Relaxed structures from a DFT study of AlEt3 adsorbed on bare C54-TiSi2(001)

They can include metastable forms and reference structures, such as a clean host or a free molecule. Learned potentials proposed many of the starting structures, and made any amorphous part.

A slab (AlC6H15Si64Ti32), relaxed in r2SCAN+rVV10 with the first 48 atoms held:
118
Lattice="12.5473 0 0 -1.763 12.492 0 0 0 27" pbc="T T F"
Si 4.962 0.254 5
Ti 2.242 0.781 5
Si 12.07 1.307 5
Si 9.447 1.816 5
Ti 6.727 2.342 5
Si 4.008 2.869 5
Si 1.384 3.377 5
Ti 11.212 3.904 5
Si 8.493 4.43 5
Si 5.869 4.939 5
Ti 3.15 5.465 5
Si 0.43 5.992 5
Si 10.354 6.5 5
Ti 7.635 7.027 5
Si 4.915 7.553 5
Si 2.292 8.062 5
Ti -0.428 8.588 5
Si 9.4 9.115 5
Si 6.776 9.623 5
Ti 4.057 10.15 5
Si 1.337 10.676 5
Si -1.286 11.184 5
Ti 8.542 11.711 5
Si 5.822 12.238 5
Ti 0 0 7.127
Si 9.828 0.527 7.127
Si 7.204 1.035 7.127
Ti 4.485 1.562 7.127
Si 1.765 2.088 7.127
Si 11.689 2.596 7.127
Ti 8.97 3.123 7.127
Si 6.25 3.65 7.127
Si 3.627 4.158 7.127
Ti 0.907 4.684 7.127
Si 10.735 5.211 7.127
Si 8.112 5.719 7.127
Ti 5.392 6.246 7.127
Si 2.673 6.773 7.127
Si 0.049 7.281 7.127
Ti 9.877 7.808 7.127
Si 7.157 8.334 7.127
Si 4.534 8.842 7.127
Ti 1.815 9.369 7.127
Si -0.905 9.896 7.127
Si 9.019 10.404 7.127
Ti 6.299 10.931 7.127
Si 3.58 11.457 7.127
Si 0.956 11.965 7.127
Si 9.888 4.184 9.247
Ti 11.662 6.247 9.239
Ti 8.08 9.368 9.245
Ti 4.519 12.488 9.24
Si 3.546 0.561 9.262
Si 0.902 1.085 9.296
Ti 10.746 1.561 9.343
Si 8.059 2.055 9.253
Si 5.42 2.548 9.309
Ti 2.697 3.125 9.26
Si -0.036 3.677 9.341
Ti 7.183 4.683 9.346
Si 4.484 5.169 9.261
Si 1.841 5.7 9.317
Si 8.932 6.825 9.284
Si 6.298 7.312 9.257
Ti 3.607 7.808 9.33
Si 0.899 8.299 9.277
Si 10.82 8.797 9.283
Si 5.354 9.94 9.284
Si 2.722 10.432 9.258
Ti 0.021 10.93 9.335
Si 9.883 11.419 9.255
Si 7.243 11.917 9.285
Si 4.146 6.311 11.347
Si 11.243 0.017 11.373
Ti 8.581 0.729 11.38
Si 3.209 1.823 11.352
Si 10.205 3.075 11.358
Si 7.681 3.154 11.382
Si 2.316 4.335 11.448
Si -0.493 5.046 11.443
Ti 9.316 5.49 11.378
Si 6.675 6.213 11.394
Si 11.138 7.462 11.408
Ti 5.77 8.635 11.383
Si 3.102 9.327 11.383
Si 0.571 9.461 11.385
Ti 10.408 10.103 11.396
Ti 2.197 11.752 11.387
Si -0.522 12.398 11.398
Si 5.861 1.159 11.454
Ti 5.041 3.872 11.463
Ti 1.39 6.992 11.474
Si 8.515 8.179 11.462
Si 7.669 10.542 11.469
Si 4.922 11.287 11.454
Ti 0.454 2.412 11.557
H 11.988 2.012 13.303
H 5.277 2.928 13.422
H 0.583 6.821 13.494
H 2.418 6.874 13.487
H 4.622 4.577 13.809
Al 1.867 3.651 13.857
C 0.218 2.394 14.006
C 1.506 6.738 14.102
C 4.791 3.556 14.197
H 1.274 0.518 14.384
H 3.613 1.779 14.536
H -0.397 3.105 14.576
C 3.51 2.86 14.683
C 1.526 5.391 14.82
H 1.484 7.608 14.765
C 0.605 1.208 14.902
H 5.572 3.66 14.955
H 12.274 0.64 15.224
H 0.584 5.289 15.376
H 2.307 5.43 15.59
H 1.125 1.545 15.802
H 3.417 3.004 15.767

A slab (AlC6H15Si64Ti32), relaxed in r2SCAN+rVV10 with the first 48 atoms held:
118
Lattice="12.5473 0 0 -1.763 12.492 0 0 0 27" pbc="T T F"
Si 4.962 0.254 5
Ti 2.242 0.781 5
Si 12.07 1.307 5
Si 9.447 1.816 5
Ti 6.727 2.342 5
Si 4.008 2.869 5
Si 1.384 3.377 5
Ti 11.212 3.904 5
Si 8.493 4.43 5
Si 5.869 4.939 5
Ti 3.15 5.465 5
Si 0.43 5.992 5
Si 10.354 6.5 5
Ti 7.635 7.027 5
Si 4.915 7.553 5
Si 2.292 8.062 5
Ti -0.428 8.588 5
Si 9.4 9.115 5
Si 6.776 9.623 5
Ti 4.057 10.15 5
Si 1.337 10.676 5
Si -1.286 11.184 5
Ti 8.542 11.711 5
Si 5.822 12.238 5
Ti 0 0 7.127
Si 9.828 0.527 7.127
Si 7.204 1.035 7.127
Ti 4.485 1.562 7.127
Si 1.765 2.088 7.127
Si 11.689 2.596 7.127
Ti 8.97 3.123 7.127
Si 6.25 3.65 7.127
Si 3.627 4.158 7.127
Ti 0.907 4.684 7.127
Si 10.735 5.211 7.127
Si 8.112 5.719 7.127
Ti 5.392 6.246 7.127
Si 2.673 6.773 7.127
Si 0.049 7.281 7.127
Ti 9.877 7.808 7.127
Si 7.157 8.334 7.127
Si 4.534 8.842 7.127
Ti 1.815 9.369 7.127
Si -0.905 9.896 7.127
Si 9.019 10.404 7.127
Ti 6.299 10.931 7.127
Si 3.58 11.457 7.127
Si 0.956 11.965 7.127
Si 9.895 4.18 9.25
Ti 11.662 6.249 9.238
Ti 8.078 9.368 9.243
Ti 4.522 12.487 9.239
Si 3.545 0.556 9.262
Si 0.907 1.076 9.31
Ti 10.748 1.56 9.342
Si 8.06 2.056 9.251
Si 5.419 2.547 9.309
Ti 2.698 3.126 9.273
Ti 7.183 4.683 9.346
Si 4.482 5.176 9.26
Si 1.839 5.701 9.321
Si 8.933 6.825 9.285
Si 6.299 7.312 9.256
Ti 3.606 7.809 9.328
Si 0.893 8.309 9.279
Si 10.82 8.802 9.281
Si 5.352 9.939 9.282
Si 2.726 10.433 9.259
Ti 0.021 10.926 9.306
Si 9.881 11.417 9.254
Si 7.245 11.916 9.284
Si -0.034 3.673 9.356
Si 3.221 1.808 11.349
Si 4.15 6.322 11.347
Si 11.242 0.02 11.367
Ti 8.579 0.73 11.378
Si 10.193 3.062 11.36
Si 7.668 3.152 11.382
Si -0.48 5.067 11.446
Ti 9.332 5.493 11.378
Si 6.686 6.218 11.392
Si 11.148 7.48 11.398
Ti 5.771 8.635 11.382
Si 3.091 9.318 11.381
Si 0.553 9.5 11.382
Ti 10.4 10.104 11.403
Si 4.923 11.278 11.449
Ti 2.205 11.753 11.396
Si -0.5 12.33 11.389
Si 5.871 1.155 11.457
Ti 5.042 3.878 11.459
Si 2.297 4.367 11.457
Ti 1.391 7.013 11.473
Si 8.514 8.175 11.458
Si 7.664 10.55 11.463
Ti 0.46 2.379 11.617
H 5.204 2.912 13.407
H 0.601 1.366 13.496
H 11.905 2.651 13.48
H 0.57 7.027 13.46
H 2.394 6.884 13.556
H 4.734 4.631 13.769
C 0.344 2.367 13.91
Al 1.853 3.783 13.873
C 1.441 6.821 14.116
C 4.823 3.61 14.18
H 3.542 1.966 14.716
C 3.506 3.062 14.744
C 1.242 5.463 14.79
H 1.462 7.674 14.801
H 5.645 3.657 14.901
H 0.179 5.364 15.044
C 0.118 2.148 15.411
H 11.893 1.397 15.598
H 3.439 3.327 15.808
H 1.77 5.47 15.753
H 1.034 1.808 15.899
H -0.194 3.072 15.903

A slab (AlC6H15Si64Ti32), relaxed in r2SCAN+rVV10 with the first 48 atoms held:
118
Lattice="12.5473 0 0 -1.763 12.492 0 0 0 27" pbc="T T F"
Si 4.962 0.254 5
Ti 2.242 0.781 5
Si 12.07 1.307 5
Si 9.447 1.816 5
Ti 6.727 2.342 5
Si 4.008 2.869 5
Si 1.384 3.377 5
Ti 11.212 3.904 5
Si 8.493 4.43 5
Si 5.869 4.939 5
Ti 3.15 5.465 5
Si 0.43 5.992 5
Si 10.354 6.5 5
Ti 7.635 7.027 5
Si 4.915 7.553 5
Si 2.292 8.062 5
Ti -0.428 8.588 5
Si 9.4 9.115 5
Si 6.776 9.623 5
Ti 4.057 10.15 5
Si 1.337 10.676 5
Si -1.286 11.184 5
Ti 8.542 11.711 5
Si 5.822 12.238 5
Ti 0 0 7.127
Si 9.828 0.527 7.127
Si 7.204 1.035 7.127
Ti 4.485 1.562 7.127
Si 1.765 2.088 7.127
Si 11.689 2.596 7.127
Ti 8.97 3.123 7.127
Si 6.25 3.65 7.127
Si 3.627 4.158 7.127
Ti 0.907 4.684 7.127
Si 10.735 5.211 7.127
Si 8.112 5.719 7.127
Ti 5.392 6.246 7.127
Si 2.673 6.773 7.127
Si 0.049 7.281 7.127
Ti 9.877 7.808 7.127
Si 7.157 8.334 7.127
Si 4.534 8.842 7.127
Ti 1.815 9.369 7.127
Si -0.905 9.896 7.127
Si 9.019 10.404 7.127
Ti 6.299 10.931 7.127
Si 3.58 11.457 7.127
Si 0.956 11.965 7.127
Ti 11.657 6.25 9.241
Ti 8.096 9.37 9.244
Ti 4.515 12.491 9.239
Si 3.55 0.547 9.317
Si 0.908 1.079 9.261
Ti 10.756 1.564 9.348
Si 8.052 2.066 9.25
Si 5.43 2.568 9.338
Ti 2.696 3.122 9.267
Si -0.029 3.697 9.31
Si 9.881 4.19 9.255
Ti 7.191 4.685 9.338
Si 4.487 5.166 9.299
Si 1.847 5.686 9.263
Si 8.933 6.821 9.287
Si 6.293 7.32 9.252
Ti 3.607 7.81 9.325
Si 0.905 8.307 9.259
Si 10.823 8.798 9.285
Si 5.356 9.939 9.283
Si 2.731 10.438 9.277
Ti 0.022 10.93 9.331
Si 9.879 11.426 9.257
Si 7.244 11.913 9.284
Si -0.524 12.425 11.344
Si 11.256 0.03 11.394
Ti 8.618 0.754 11.377
Si 5.877 1.198 11.441
Si 10.244 3.086 11.385
Si 7.717 3.174 11.366
Si 2.185 4.433 11.356
Ti 9.356 5.515 11.384
Si 6.701 6.226 11.366
Si 4.146 6.364 11.396
Ti 1.427 6.987 11.391
Ti 5.768 8.632 11.398
Si 3.062 9.266 11.382
Si 0.528 9.414 11.383
Ti 10.404 10.103 11.383
Si 5.031 11.27 11.406
Si 3.099 1.911 11.452
Ti 0.351 2.372 11.466
Si -0.473 5.083 11.454
Si 11.251 7.451 11.454
Si 8.506 8.196 11.469
Si 7.66 10.561 11.46
Ti 2.236 11.741 11.471
Ti 4.951 3.846 11.559
H 5.556 4.686 13.32
H 0.159 3.316 13.431
H 3.028 11.74 13.464
H 1.202 11.913 13.517
H 0.765 1.625 13.715
Al 3.605 2.536 13.873
C 5.125 3.936 14.025
C 2.143 11.956 14.099
C 0.622 2.625 14.165
H 6.862 2.638 14.323
H 1.852 4.338 14.609
H 4.523 4.621 14.641
C 1.921 3.247 14.699
C 4.111 0.814 14.787
H 2.092 11.101 14.779
H -0.164 2.493 14.913
C 6.307 3.414 14.855
H 5.16 0.871 15.101
H 7.011 4.214 15.104
H 3.528 0.818 15.717
H 1.992 3.046 15.776
H 5.965 2.977 15.796

A slab (AlC6H15Si64Ti32), relaxed in r2SCAN+rVV10 with the first 48 atoms held:
118
Lattice="12.5473 0 0 -1.763 12.492 0 0 0 27" pbc="T T F"
Si 4.962 0.254 5
Ti 2.242 0.781 5
Si 12.07 1.307 5
Si 9.447 1.816 5
Ti 6.727 2.342 5
Si 4.008 2.869 5
Si 1.384 3.377 5
Ti 11.212 3.904 5
Si 8.493 4.43 5
Si 5.869 4.939 5
Ti 3.15 5.465 5
Si 0.43 5.992 5
Si 10.354 6.5 5
Ti 7.635 7.027 5
Si 4.915 7.553 5
Si 2.292 8.062 5
Ti -0.428 8.588 5
Si 9.4 9.115 5
Si 6.776 9.623 5
Ti 4.057 10.15 5
Si 1.337 10.676 5
Si -1.286 11.184 5
Ti 8.542 11.711 5
Si 5.822 12.238 5
Ti 0 0 7.127
Si 9.828 0.527 7.127
Si 7.204 1.035 7.127
Ti 4.485 1.562 7.127
Si 1.765 2.088 7.127
Si 11.689 2.596 7.127
Ti 8.97 3.123 7.127
Si 6.25 3.65 7.127
Si 3.627 4.158 7.127
Ti 0.907 4.684 7.127
Si 10.735 5.211 7.127
Si 8.112 5.719 7.127
Ti 5.392 6.246 7.127
Si 2.673 6.773 7.127
Si 0.049 7.281 7.127
Ti 9.877 7.808 7.127
Si 7.157 8.334 7.127
Si 4.534 8.842 7.127
Ti 1.815 9.369 7.127
Si -0.905 9.896 7.127
Si 9.019 10.404 7.127
Ti 6.299 10.931 7.127
Si 3.58 11.457 7.127
Si 0.956 11.965 7.127
Si 8.066 2.057 9.249
Ti 11.662 6.243 9.243
Ti 8.092 9.367 9.241
Si 9.887 11.413 9.25
Ti 4.524 12.487 9.239
Si 3.549 0.544 9.34
Si 0.922 1.057 9.268
Ti 10.763 1.558 9.344
Si 5.439 2.549 9.32
Ti 2.704 3.119 9.267
Si -0.023 3.692 9.316
Si 9.883 4.188 9.254
Ti 7.186 4.685 9.347
Si 4.488 5.181 9.278
Si 1.847 5.684 9.27
Si 8.931 6.823 9.287
Si 6.297 7.322 9.253
Ti 3.6 7.819 9.33
Si 0.91 8.309 9.258
Si 10.82 8.792 9.283
Si 5.344 9.948 9.282
Si 2.722 10.47 9.294
Ti 0.018 10.927 9.319
Si 7.243 11.907 9.281
Si 11.246 0.001 11.371
Ti 8.639 0.752 11.374
Si 3.112 1.919 11.44
Si 10.271 3.095 11.381
Si 7.759 3.171 11.364
Si 2.185 4.424 11.367
Ti 9.348 5.516 11.382
Si 6.676 6.227 11.376
Si 4.146 6.349 11.388
Ti 1.427 6.99 11.392
Ti 5.758 8.64 11.391
Si 3.048 9.287 11.382
Si 0.493 9.408 11.377
Ti 10.387 10.086 11.384
Si 5.027 11.274 11.432
Si -0.531 12.38 11.355
Si 5.929 1.178 11.451
Ti 0.363 2.35 11.461
Ti 5.018 3.889 11.453
Si -0.476 5.077 11.474
Si 11.246 7.435 11.457
Si 8.479 8.186 11.463
Si 7.649 10.556 11.455
Ti 2.238 11.793 11.585
H 6.011 3.761 13.371
H 2.26 10.869 13.36
H 0.097 1.441 13.489
H 0.8 3.132 13.53
H 4.254 4.182 13.626
Al 3.495 1.305 13.862
C 2.084 11.75 14.023
C 0.543 2.232 14.123
C 5.169 3.77 14.097
H 1.119 11.474 14.468
H 5.934 1.835 14.635
C 4.979 2.368 14.681
H 4.166 11.883 14.661
C 1.776 1.695 14.845
H -0.27 2.55 14.783
H 5.479 4.536 14.814
C 3.193 11.627 15.083
H 1.485 0.792 15.399
H 3.254 10.607 15.475
H 2.058 2.423 15.618
H 4.742 2.457 15.749
H 3.019 12.29 15.934

A slab (AlC6H15Si64Ti32), relaxed in rev-vdW-DF2 with the first 48 atoms held:
118
Lattice="12.6175 0 0 -1.7729 12.5619 0 0 0 27.1512" pbc="T T F"
Si 4.99 0.255 5.028
Ti 2.255 0.785 5.028
Si 12.138 1.314 5.028
Si 9.5 1.826 5.028
Ti 6.765 2.355 5.028
Si 4.03 2.885 5.028
Si 1.392 3.396 5.028
Ti 11.275 3.926 5.028
Si 8.541 4.455 5.028
Si 5.902 4.967 5.028
Ti 3.168 5.496 5.028
Si 0.432 6.026 5.028
Si 10.412 6.536 5.028
Ti 7.678 7.066 5.028
Si 4.942 7.595 5.028
Si 2.305 8.107 5.028
Ti -0.43 8.636 5.028
Si 9.453 9.166 5.028
Si 6.814 9.677 5.028
Ti 4.08 10.207 5.028
Si 1.344 10.736 5.028
Si -1.293 11.247 5.028
Ti 8.59 11.777 5.028
Si 5.855 12.306 5.028
Ti 0 0 7.167
Si 9.883 0.53 7.167
Si 7.244 1.041 7.167
Ti 4.51 1.571 7.167
Si 1.775 2.1 7.167
Si 11.755 2.611 7.167
Ti 9.02 3.141 7.167
Si 6.285 3.67 7.167
Si 3.647 4.181 7.167
Ti 0.912 4.71 7.167
Si 10.795 5.24 7.167
Si 8.157 5.751 7.167
Ti 5.422 6.281 7.167
Si 2.688 6.811 7.167
Si 0.049 7.322 7.167
Ti 9.932 7.852 7.167
Si 7.197 8.381 7.167
Si 4.559 8.892 7.167
Ti 1.825 9.421 7.167
Si -0.91 9.951 7.167
Si 9.069 10.462 7.167
Ti 6.334 10.992 7.167
Si 3.6 11.521 7.167
Si 0.961 12.032 7.167
Si 3.574 0.557 9.313
Si 8.107 2.075 9.305
Ti 2.717 3.141 9.313
Si 9.94 4.202 9.3
Si 4.515 5.203 9.315
Ti 11.726 6.283 9.293
Si 8.987 6.862 9.332
Si 6.33 7.345 9.31
Si 0.906 8.357 9.332
Si 10.872 8.854 9.333
Ti 8.125 9.422 9.298
Si 5.39 9.992 9.333
Si 2.736 10.482 9.313
Si 9.941 11.491 9.308
Si 7.277 11.987 9.335
Ti 4.545 12.556 9.293
Si 0.905 1.081 9.352
Ti 10.806 1.572 9.387
Si 5.446 2.564 9.359
Si -0.026 3.691 9.388
Ti 7.224 4.71 9.388
Si 1.841 5.735 9.363
Ti 3.627 7.85 9.373
Ti 0.021 10.991 9.372
Si 11.305 0.044 11.436
Ti 8.623 0.746 11.433
Si 3.221 1.815 11.418
Si 10.267 3.08 11.428
Si 7.716 3.196 11.447
Ti 9.388 5.524 11.429
Si 4.155 6.362 11.415
Ti 5.806 8.671 11.437
Ti 2.222 11.808 11.444
Si 5.887 1.17 11.517
Ti 5.057 3.896 11.515
Si 2.305 4.371 11.505
Si -0.464 5.05 11.497
Si 6.718 6.223 11.457
Ti 1.39 7.037 11.519
Si 11.206 7.526 11.469
Si 8.569 8.214 11.523
Si 3.114 9.348 11.45
Si 0.552 9.541 11.456
Ti 10.453 10.17 11.453
Si 7.684 10.616 11.53
Si 4.973 11.335 11.514
Si -0.509 12.433 11.465
Ti 0.47 2.413 11.608
H 12.076 1.978 13.337
H 5.322 2.941 13.465
H 0.563 6.85 13.535
H 2.413 6.881 13.556
H 4.629 4.604 13.797
Al 1.859 3.666 13.914
C 0.226 2.37 14.062
C 4.809 3.588 14.22
C 1.484 6.754 14.163
H 1.32 0.498 14.424
H 3.628 1.799 14.553
H -0.413 3.066 14.638
C 3.533 2.886 14.716
H 1.461 7.631 14.832
C 0.627 1.175 14.946
C 1.47 5.403 14.883
H 5.585 3.733 14.99
H 12.365 0.579 15.248
H 0.496 5.296 15.397
H 2.223 5.437 15.693
H 3.449 3.017 15.812
H 1.129 1.508 15.867

A slab (AlC6H15Si64Ti32), relaxed in vdW-DF2 with the first 48 atoms held:
118
Lattice="12.8861 0 0 -1.8106 12.8293 0 0 0 27.729" pbc="T T F"
Si 5.096 0.261 5.135
Ti 2.303 0.802 5.135
Si 12.396 1.342 5.135
Si 9.702 1.865 5.135
Ti 6.909 2.405 5.135
Si 4.116 2.946 5.135
Si 1.421 3.468 5.135
Ti 11.515 4.009 5.135
Si 8.722 4.55 5.135
Si 6.028 5.072 5.135
Ti 3.235 5.613 5.135
Si 0.442 6.154 5.135
Si 10.634 6.676 5.135
Ti 7.841 7.217 5.135
Si 5.048 7.757 5.135
Si 2.354 8.28 5.135
Ti -0.44 8.82 5.135
Si 9.654 9.361 5.135
Si 6.959 9.883 5.135
Ti 4.166 10.424 5.135
Si 1.373 10.964 5.135
Si -1.321 11.486 5.135
Ti 8.773 12.027 5.135
Si 5.979 12.568 5.135
Ti 0 0 7.319
Si 10.093 0.541 7.319
Si 7.399 1.063 7.319
Ti 4.606 1.604 7.319
Si 1.813 2.144 7.319
Si 12.005 2.666 7.319
Ti 9.212 3.207 7.319
Si 6.419 3.749 7.319
Si 3.725 4.27 7.319
Ti 0.931 4.811 7.319
Si 11.025 5.352 7.319
Si 8.331 5.873 7.319
Ti 5.538 6.415 7.319
Si 2.745 6.956 7.319
Si 0.05 7.478 7.319
Ti 10.144 8.019 7.319
Si 7.35 8.559 7.319
Si 4.656 9.081 7.319
Ti 1.864 9.622 7.319
Si -0.929 10.163 7.319
Si 9.262 10.685 7.319
Ti 6.469 11.226 7.319
Si 3.677 11.766 7.319
Si 0.982 12.288 7.319
Si 10.048 4.367 9.421
Si 10.201 11.752 9.45
Si 3.634 0.569 9.463
Ti 10.998 1.637 9.537
Si 8.236 2.201 9.525
Si 5.625 2.607 9.521
Ti 2.791 3.214 9.516
Si 0.119 3.67 9.48
Si 4.602 5.384 9.473
Si 9.153 7.058 9.489
Si 6.501 7.406 9.511
Ti 3.686 8.025 9.517
Si 11.108 9.032 9.466
Si 5.651 10.137 9.492
Si 2.667 10.709 9.478
Si 7.278 12.343 9.481
Si 0.878 1.057 9.565
Ti 7.392 4.789 9.58
Si 1.812 5.839 9.593
Ti 11.978 6.395 9.578
Si 0.936 8.579 9.569
Ti 8.297 9.653 9.568
Ti 0.001 11.229 9.565
Ti 4.611 12.789 9.606
Si 11.399 3.751 11.346
Si 4.117 10.285 11.346
Si 8.9 12.36 11.422
Ti 8.493 0.761 11.634
Si 3.263 1.716 11.573
Ti 5.019 3.999 11.551
Ti 9.631 5.747 11.602
Si 4.102 6.533 11.611
Ti 6.129 8.742 11.626
Ti 10.661 10.425 11.579
Ti 2.213 12.079 11.63
Si 2.378 4.592 11.744
Si 6.632 6.167 11.694
Ti 1.338 7.174 11.709
Si 11.524 8.007 11.674
Si 9.009 8.261 11.739
Si 0.779 9.778 11.718
Si -0.774 12.684 11.689
Si 5.726 1.511 11.793
Ti 0.71 2.463 11.806
Si 8.774 3.305 11.766
Si -0.776 5.858 12.447
Si 8.092 10.293 12.496
Si 4.661 12.291 12.656
H 12.552 1.91 13.521
H 5.108 4.098 13.837
H 1.607 7.18 14.03
C 0.258 2.433 14.302
Al 1.855 3.818 14.267
H 3.761 2.014 14.587
H 12.381 3.09 14.741
H 1.418 0.667 14.936
C 4.833 3.877 14.888
H 3.061 6.755 14.937
C 3.559 3.01 14.997
C 1.971 6.802 15.006
C 0.642 1.327 15.329
H 5.721 3.402 15.318
H 4.711 4.857 15.36
C 1.332 5.437 15.351
H 0.242 5.555 15.375
H 12.662 0.709 15.585
H 1.714 7.592 15.719
H 3.361 2.85 16.068
H 1.019 1.76 16.26
H 1.622 5.184 16.382

A slab (AlC6H15Si64Ti32), relaxed in optB88-vdW with the first 48 atoms held:
118
Lattice="12.6778 0 0 -1.7814 12.6219 0 0 0 27.2808" pbc="T T F"
Si 5.014 0.257 5.052
Ti 2.265 0.789 5.052
Si 12.195 1.321 5.052
Si 9.545 1.835 5.052
Ti 6.797 2.366 5.052
Si 4.05 2.899 5.052
Si 1.398 3.412 5.052
Ti 11.329 3.945 5.052
Si 8.581 4.476 5.052
Si 5.93 4.99 5.052
Ti 3.183 5.522 5.052
Si 0.434 6.054 5.052
Si 10.462 6.568 5.052
Ti 7.714 7.1 5.052
Si 4.966 7.632 5.052
Si 2.316 8.146 5.052
Ti -0.433 8.677 5.052
Si 9.498 9.21 5.052
Si 6.847 9.723 5.052
Ti 4.099 10.256 5.052
Si 1.351 10.787 5.052
Si -1.299 11.3 5.052
Ti 8.631 11.833 5.052
Si 5.883 12.365 5.052
Ti 0 0 7.201
Si 9.93 0.532 7.201
Si 7.279 1.046 7.201
Ti 4.532 1.578 7.201
Si 1.783 2.11 7.201
Si 11.811 2.623 7.201
Ti 9.063 3.156 7.201
Si 6.315 3.688 7.201
Si 3.665 4.201 7.201
Ti 0.916 4.733 7.201
Si 10.847 5.265 7.201
Si 8.196 5.779 7.201
Ti 5.448 6.311 7.201
Si 2.701 6.843 7.201
Si 0.049 7.357 7.201
Ti 9.98 7.889 7.201
Si 7.231 8.421 7.201
Si 4.581 8.934 7.201
Ti 1.834 9.466 7.201
Si -0.914 9.999 7.201
Si 9.113 10.512 7.201
Ti 6.364 11.045 7.201
Si 3.617 11.576 7.201
Si 0.966 12.089 7.201
Ti 6.328 0.003 9.331
Si 3.561 0.573 9.338
Si 8.128 2.13 9.332
Ti 2.723 3.154 9.35
Si 10.022 4.169 9.328
Si 4.553 5.213 9.344
Ti -0.869 6.293 9.31
Si 9.042 6.867 9.334
Si 2.747 10.521 9.332
Si 10.089 11.508 9.333
Si 7.186 12.137 9.325
Si 0.895 1.093 9.424
Ti 10.872 1.566 9.402
Si 5.459 2.568 9.369
Si -0.004 3.694 9.428
Ti 7.259 4.743 9.402
Si 1.865 5.756 9.397
Si 6.38 7.373 9.367
Ti 3.666 7.873 9.423
Si 0.935 8.389 9.371
Si 10.941 8.856 9.376
Si 5.439 10.068 9.438
Ti 0.026 11.037 9.437
Ti 8.169 9.484 9.468
Si 8.713 12.008 11.229
Ti 9.514 5.486 11.422
Ti 2.134 11.83 11.428
Ti 8.435 0.834 11.474
Si 5.714 1.143 11.546
Si 3.2 1.77 11.456
Si 10.377 3.012 11.451
Si 7.848 3.335 11.466
Ti 5.12 3.864 11.495
Si -0.456 5.072 11.523
Si 6.757 6.216 11.517
Si 4.185 6.314 11.47
Ti 1.418 7.054 11.549
Si 11.379 7.525 11.516
Si 8.86 7.956 11.543
Ti 5.797 8.675 11.489
Si 3.179 9.459 11.481
Si 0.632 9.552 11.497
Ti 10.525 10.153 11.514
Si -0.821 12.492 11.514
Si 2.4 4.402 11.558
Ti 0.584 2.509 11.684
Si 4.891 11.455 11.672
Si 7.916 9.971 12.258
H 12.205 1.993 13.361
H 5.271 3.117 13.53
H 0.633 6.857 13.591
H 2.469 6.946 13.643
Al 1.926 3.698 13.992
C 0.25 2.435 14.097
C 1.541 6.791 14.233
H 4.743 4.675 14.29
C 4.856 3.592 14.451
H 1.321 0.577 14.562
H -0.413 3.144 14.621
H 3.656 1.801 14.666
C 3.549 2.882 14.843
H 1.473 7.662 14.901
C 0.629 1.277 15.044
C 1.559 5.439 14.954
H 5.675 3.463 15.175
H 12.418 0.707 15.353
H 0.604 5.327 15.495
H 2.332 5.482 15.741
H 3.405 2.992 15.932
H 1.115 1.646 15.956

The free adsorbate (AlC6H15), relaxed in optB88-vdW:
22
AlC6H15
Al 0.005 0.004 0.01
C -2.391 -0.859 1.579
C -1.009 -1.311 1.075
H -2.898 -1.635 2.167
H -2.317 0.032 2.216
H -3.057 -0.597 0.747
H -1.11 -2.233 0.478
H -0.38 -1.616 1.929
C 0.097 2.741 -1.193
C -0.749 1.796 -0.323
H 0.271 2.321 -2.192
H -0.378 3.721 -1.334
H 1.085 2.921 -0.75
H -0.951 2.267 0.655
H -1.752 1.671 -0.768
C 2.278 -1.895 -0.417
C 1.776 -0.472 -0.718
H 2.354 -2.076 0.663
H 1.595 -2.656 -0.817
H 3.269 -2.091 -0.848
H 1.756 -0.303 -1.808
H 2.506 0.269 -0.349
